Relaxed structures from a DFT study of the reaction SiH4(g) → SiH3* + H* (dissociative adsorption) at two bonded surface atoms (bare Si and bare Si) on otherwise H-covered Si(110)

They can include metastable forms and reference structures, such as a clean host or a free molecule. Learned potentials proposed many of the starting structures, and made any amorphous part.

A slab (H26Si61), relaxed in r2SCAN+rVV10 with the first 24 atoms held:
87
Lattice="11.5311 0 0 0 10.8716 0 0 0 27.5" pbc="T T F"
H 0 0.499 6
H 3.844 0.499 6
H 7.687 0.499 6
H 1.922 3.578 6
H 5.766 3.578 6
H 9.609 3.578 6
H 0 5.934 6
H 3.844 5.934 6
H 7.687 5.934 6
H 1.922 9.014 6
H 5.766 9.014 6
H 9.609 9.014 6
Si 0 1.359 7.217
Si 3.844 1.359 7.217
Si 7.687 1.359 7.217
Si 1.922 2.718 7.217
Si 5.766 2.718 7.217
Si 9.609 2.718 7.217
Si 0 6.795 7.217
Si 3.844 6.795 7.217
Si 7.687 6.795 7.217
Si 1.922 8.154 7.217
Si 5.766 8.154 7.217
Si 9.609 8.154 7.217
Si 0 -0.001 9.13
Si 3.842 0.003 9.137
Si 1.923 4.073 9.13
Si 5.765 4.083 9.125
Si 9.613 4.079 9.13
Si 0.006 5.437 9.132
Si 3.84 5.436 9.129
Si 7.689 5.436 9.131
Si 1.923 9.515 9.13
Si 5.761 9.514 9.13
Si 9.61 9.513 9.129
Si 7.686 10.868 9.125
Si 7.689 1.357 11.041
Si 1.928 2.715 11.048
Si 5.756 2.705 11.032
Si 9.614 2.712 11.044
Si 3.837 6.803 11.043
Si 7.682 6.799 11.048
Si 9.613 8.146 11.042
Si 3.84 1.34 11.077
Si 0.007 1.355 11.051
Si 0.008 6.797 11.053
Si 1.925 8.173 11.061
Si 5.758 8.158 11.052
Si 5.748 4.109 12.937
Si 7.695 10.837 12.936
Si 0.01 0.002 12.977
Si 1.916 4.054 12.977
Si 9.61 4.075 12.959
Si 0.006 5.429 12.967
Si 3.815 5.442 12.958
Si 7.694 5.434 12.965
Si 1.952 9.537 12.988
Si 5.749 9.516 12.973
Si 9.63 9.502 12.959
Si 3.868 0.062 13.063
Si 5.596 2.431 14.564
Si 7.669 1.353 14.831
Si 0.007 1.383 14.879
Si 1.987 2.659 14.864
Si 9.592 2.707 14.865
Si 0.008 6.797 14.876
Si 3.846 6.807 14.873
Si 7.693 6.805 14.87
Si 5.772 8.145 14.882
Si 9.619 8.141 14.873
Si 1.923 8.151 14.889
Si 3.783 1.138 15.201
H 5.793 3.728 15.901
H 7.598 0.499 16.056
H 11.515 0.502 16.088
H 1.912 3.569 16.054
H 9.55 3.573 16.086
H 0.003 5.928 16.093
H 3.852 5.918 16.081
H 7.703 5.926 16.083
H 1.917 8.998 16.119
H 5.779 9 16.107
H 9.609 9.017 16.086
Si 5.511 3.577 17.408
H 4.048 3.481 17.564
H 6.228 2.367 17.858
H 6.071 4.809 18.009

A slab (H26Si61), relaxed in r2SCAN+rVV10 with the first 24 atoms held:
87
Lattice="11.5311 0 0 0 10.8716 0 0 0 27.5" pbc="T T F"
H 0 0.499 6
H 3.844 0.499 6
H 7.687 0.499 6
H 1.922 3.578 6
H 5.766 3.578 6
H 9.609 3.578 6
H 0 5.934 6
H 3.844 5.934 6
H 7.687 5.934 6
H 1.922 9.014 6
H 5.766 9.014 6
H 9.609 9.014 6
Si 0 1.359 7.217
Si 3.844 1.359 7.217
Si 7.687 1.359 7.217
Si 1.922 2.718 7.217
Si 5.766 2.718 7.217
Si 9.609 2.718 7.217
Si 0 6.795 7.217
Si 3.844 6.795 7.217
Si 7.687 6.795 7.217
Si 1.922 8.154 7.217
Si 5.766 8.154 7.217
Si 9.609 8.154 7.217
Si 0 -0.001 9.13
Si 3.842 0.003 9.137
Si 1.923 4.073 9.13
Si 5.765 4.083 9.125
Si 9.613 4.079 9.13
Si 0.006 5.437 9.132
Si 3.84 5.436 9.129
Si 7.689 5.436 9.131
Si 1.922 9.515 9.13
Si 5.761 9.514 9.13
Si 9.61 9.513 9.129
Si 7.685 10.868 9.125
Si 7.688 1.357 11.04
Si 1.928 2.715 11.047
Si 5.756 2.705 11.033
Si 9.613 2.712 11.044
Si 3.836 6.803 11.042
Si 7.681 6.799 11.048
Si 9.613 8.146 11.042
Si 3.84 1.34 11.077
Si 0.006 1.355 11.051
Si 0.008 6.798 11.053
Si 1.925 8.174 11.061
Si 5.758 8.158 11.051
Si 5.747 4.11 12.936
Si 7.695 10.836 12.935
Si 0.01 0.002 12.977
Si 1.915 4.054 12.976
Si 9.609 4.075 12.959
Si 0.005 5.429 12.967
Si 3.814 5.443 12.958
Si 7.694 5.434 12.965
Si 1.952 9.538 12.989
Si 5.749 9.516 12.972
Si 9.63 9.502 12.959
Si 3.869 0.062 13.062
Si 5.596 2.433 14.563
Si 7.668 1.352 14.829
Si 0.007 1.384 14.879
Si 1.987 2.659 14.863
Si 9.591 2.706 14.865
Si 0.007 6.797 14.876
Si 3.846 6.806 14.872
Si 7.693 6.805 14.87
Si 5.771 8.145 14.882
Si 9.619 8.141 14.873
Si 1.923 8.15 14.889
Si 3.784 1.139 15.199
H 5.799 3.718 15.893
H 7.596 0.499 16.055
H 11.515 0.503 16.088
H 1.912 3.568 16.054
H 9.549 3.572 16.086
H 0.003 5.928 16.093
H 3.852 5.917 16.081
H 7.703 5.926 16.083
H 1.916 8.998 16.119
H 5.779 9 16.106
H 9.608 9.017 16.085
Si 5.514 3.558 17.399
H 4.051 3.47 17.554
H 6.226 2.344 17.84
H 6.079 4.786 18.005
